Relaxed surfaces of TiNiGa (P-62m)

Miller indices refer to the conventional cell with roughly a = 6.8 Å, c = 3.2 Å. A slab's termination, or an adsorbate's site, needn't be the most stable one. Unless it was free, the lattice is the bulk crystal's, which may come from another functional.

A (11-21) slab (12 Ga, 12 Ni and 12 Ti atoms), relaxed in RPBE with the first 19 atoms held:
36
Lattice="7.5633 0 0 -1.7962 7.3469 0 0 0 22.8451" pbc="T T F"
Ga 4.38 5.58 6.243
Ni 0.14 0.178 6.284
Ga 2.564 0.458 6.493
Ga -0.164 2.599 6.493
Ti 2.588 3.297 6.728
Ti 5.201 0.778 7.016
Ti -0.48 5.237 7.016
Ni 5.183 3.442 7.362
Ni 2.112 5.852 7.362
Ni 1.324 1.686 8.427
Ga 5.575 7.102 8.538
Ti 3.871 4.931 8.929
Ga 3.693 2.068 8.954
Ga 1.132 4.079 8.954
Ti 6.439 2.348 9.34
Ti 0.751 6.813 9.34
Ni 5.105 0.08 9.591
Ni -1.134 4.978 9.591
Ni 2.647 3.373 10.754
Ga 1.142 1.455 10.801
Ga 5.022 3.774 11.25
Ga 2.474 5.774 11.25
Ti 5.201 6.626 11.319
Ti 3.887 1.176 11.7
Ti 0.219 4.055 11.7
Ni 6.428 1.77 11.919
Ni 0.193 6.665 11.919
Ni 3.972 5.06 13.062
Ti 0.865 1.102 13.387
Ga 2.532 3.225 13.586
Ga 5.744 0.062 13.784
Ti 5.264 2.826 13.815
Ga -1.304 5.595 13.784
Ti 1.496 5.784 13.815
Ni 3.411 0.947 14.012
Ni 0.11 3.539 14.012

A (11-21) slab (12 Ga, 12 Ni and 12 Ti atoms), relaxed in RPBE with the first 20 atoms held:
36
Lattice="7.5633 0 0 -1.7962 7.3469 0 0 0 22.8451" pbc="T T F"
Ni 3.382 0.902 6.361
Ni 0.073 3.5 6.361
Ti 5.23 2.777 6.52
Ti 1.455 5.74 6.52
Ga 5.716 0.019 6.592
Ga -1.339 5.557 6.592
Ga 2.497 3.182 6.761
Ti 0.827 1.054 6.914
Ni 3.936 5.014 7.283
Ni 6.429 1.767 8.427
Ni 0.189 6.665 8.427
Ti 3.871 1.152 8.678
Ti 0.2 4.034 8.678
Ga 5.017 3.754 9.064
Ga 2.455 5.765 9.064
Ti 5.195 6.618 9.089
Ga 1.132 1.442 9.48
Ni 2.647 3.373 9.591
Ni 5.105 0.08 10.754
Ni -1.134 4.978 10.754
Ti 6.449 2.336 11.03
Ti 0.737 6.819 11.03
Ga 3.683 2.049 11.418
Ga 1.116 4.064 11.418
Ti 3.83 4.88 11.377
Ga 5.562 7.086 11.701
Ni 1.299 1.655 11.964
Ni 5.179 3.446 12.979
Ni 2.117 5.85 12.979
Ti 5.225 0.766 13.326
Ti -0.497 5.258 13.326
Ti 2.585 3.293 13.63
Ga 2.592 0.457 13.865
Ga -0.171 2.626 13.865
Ni 0.152 0.194 13.958
Ga 4.385 5.586 14.061

A (11-21) slab with CO added as an adsorbate (1 C, 12 Ga, 12 Ni, 1 O and 12 Ti atoms), relaxed in RPBE with the first 19 atoms held:
38
Lattice="7.5633 0 0 -1.7962 7.3469 0 0 0 22.8451" pbc="T T F"
Ga 4.38 5.58 6.243
Ni 0.14 0.178 6.284
Ga 2.564 0.458 6.493
Ga -0.164 2.599 6.493
Ti 2.588 3.297 6.728
Ti 5.201 0.778 7.016
Ti -0.48 5.237 7.016
Ni 5.183 3.442 7.362
Ni 2.112 5.852 7.362
Ni 1.324 1.686 8.427
Ga 5.575 7.102 8.538
Ti 3.871 4.931 8.929
Ga 3.693 2.068 8.954
Ga 1.132 4.079 8.954
Ti 6.439 2.348 9.34
Ti 0.751 6.813 9.34
Ni 5.105 0.08 9.591
Ni -1.134 4.978 9.591
Ni 2.647 3.373 10.754
Ga 1.133 1.428 10.85
Ga 2.474 5.759 11.244
Ga 5.026 3.719 11.275
Ti 5.234 6.561 11.298
Ti 3.833 1.158 11.705
Ni 6.333 1.617 11.698
Ti 0.18 3.982 11.752
Ni 0.204 6.653 11.929
Ni 3.99 5.007 13.073
Ti 0.592 1.191 13.549
Ga 2.52 3.159 13.474
Ga 5.66 0.012 13.653
Ga -1.277 5.538 13.703
Ti 1.534 5.762 13.795
Ni 3.342 0.908 13.976
Ti 5.288 2.755 14.002
Ni 0.211 3.631 14.135
C 7.021 1.9 15.03
O 6.121 2.366 15.821

A (11-21) slab with CO added as an adsorbate (1 C, 12 Ga, 12 Ni, 1 O and 12 Ti atoms), relaxed in RPBE with the first 19 atoms held:
38
Lattice="7.5633 0 0 -1.7962 7.3469 0 0 0 22.8451" pbc="T T F"
Ga 4.38 5.58 6.243
Ni 0.14 0.178 6.284
Ga 2.564 0.458 6.493
Ga -0.164 2.599 6.493
Ti 2.588 3.297 6.728
Ti 5.201 0.778 7.016
Ti -0.48 5.237 7.016
Ni 5.183 3.442 7.362
Ni 2.112 5.852 7.362
Ni 1.324 1.686 8.427
Ga 5.575 7.102 8.538
Ti 3.871 4.931 8.929
Ga 3.693 2.068 8.954
Ga 1.132 4.079 8.954
Ti 6.439 2.348 9.34
Ti 0.751 6.813 9.34
Ni 5.105 0.08 9.591
Ni -1.134 4.978 9.591
Ni 2.647 3.373 10.754
Ga 1.117 1.425 10.864
Ga 2.465 5.76 11.248
Ga 5.029 3.738 11.264
Ti 5.238 6.566 11.314
Ti 3.807 1.17 11.665
Ni 6.316 1.618 11.695
Ti 0.208 3.942 11.755
Ni 0.197 6.655 11.956
Ni 3.973 5.014 13.074
Ga 2.517 3.171 13.474
Ti 0.71 1.095 13.62
Ga 3.802 7.344 13.594
Ga -1.314 5.497 13.697
Ti 1.507 5.75 13.81
Ni 3.336 0.903 13.943
Ti 5.39 2.666 13.884
Ni 0.168 3.643 14.148
C 6.873 1.968 15.027
O 0.237 1.302 15.612

A (11-21) slab with CO added as an adsorbate (1 C, 12 Ga, 12 Ni, 1 O and 12 Ti atoms), relaxed in RPBE with the first 20 atoms held:
38
Lattice="7.5633 0 0 -1.7962 7.3469 0 0 0 22.8451" pbc="T T F"
Ni 3.382 0.902 6.361
Ni 0.073 3.5 6.361
Ti 5.23 2.777 6.52
Ti 1.455 5.74 6.52
Ga 5.716 0.019 6.592
Ga -1.339 5.557 6.592
Ga 2.497 3.182 6.761
Ti 0.827 1.054 6.914
Ni 3.936 5.014 7.283
Ni 6.429 1.767 8.427
Ni 0.189 6.665 8.427
Ti 3.871 1.152 8.678
Ti 0.2 4.034 8.678
Ga 5.017 3.754 9.064
Ga 2.455 5.765 9.064
Ti 5.195 6.618 9.089
Ga 1.132 1.442 9.48
Ni 2.647 3.373 9.591
Ni 5.105 0.08 10.754
Ni -1.134 4.978 10.754
Ti 6.455 2.347 11.049
Ti 0.751 6.814 11.017
Ga 3.687 2.057 11.417
Ga 1.139 4.053 11.42
Ti 3.849 4.87 11.397
Ga 5.551 7.112 11.68
Ni 1.312 1.652 12.013
Ni 2.141 5.837 12.958
Ni 5.164 3.429 13.072
Ti -0.543 5.194 13.255
Ti 5.178 0.867 13.494
Ga 2.566 0.314 13.799
Ti 2.576 3.31 13.76
Ni 0.167 0.207 13.935
Ga -0.172 2.606 13.915
Ga 4.395 5.669 14.022
C 4.123 2.083 14.697
O 3.44 2.804 15.509

A (11-21) slab with CO added as an adsorbate (1 C, 12 Ga, 12 Ni, 1 O and 12 Ti atoms), relaxed in RPBE with the first 19 atoms held:
38
Lattice="7.5633 0 0 -1.7962 7.3469 0 0 0 22.8451" pbc="T T F"
Ga 4.38 5.58 6.243
Ni 0.14 0.178 6.284
Ga 2.564 0.458 6.493
Ga -0.164 2.599 6.493
Ti 2.588 3.297 6.728
Ti 5.201 0.778 7.016
Ti -0.48 5.237 7.016
Ni 5.183 3.442 7.362
Ni 2.112 5.852 7.362
Ni 1.324 1.686 8.427
Ga 5.575 7.102 8.538
Ti 3.871 4.931 8.929
Ga 3.693 2.068 8.954
Ga 1.132 4.079 8.954
Ti 6.439 2.348 9.34
Ti 0.751 6.813 9.34
Ni 5.105 0.08 9.591
Ni -1.134 4.978 9.591
Ni 2.647 3.373 10.754
Ga 1.13 1.476 10.838
Ga 5.043 3.773 11.269
Ga 2.482 5.787 11.261
Ti 5.208 6.651 11.287
Ti 3.905 1.195 11.661
Ti 0.244 4.101 11.656
Ni 0.236 6.724 11.989
Ni 6.488 1.859 12.073
Ni 3.956 5.017 13.065
Ti 0.853 1.046 13.451
Ga 2.467 3.194 13.482
Ga 5.683 0.018 13.709
Ga -1.292 5.526 13.699
Ti 1.5 5.736 13.847
Ti 5.184 2.833 13.888
Ni 3.384 0.919 13.961
Ni 0.039 3.413 14.175
C -0.054 2.891 15.863
O -0.077 2.616 16.997
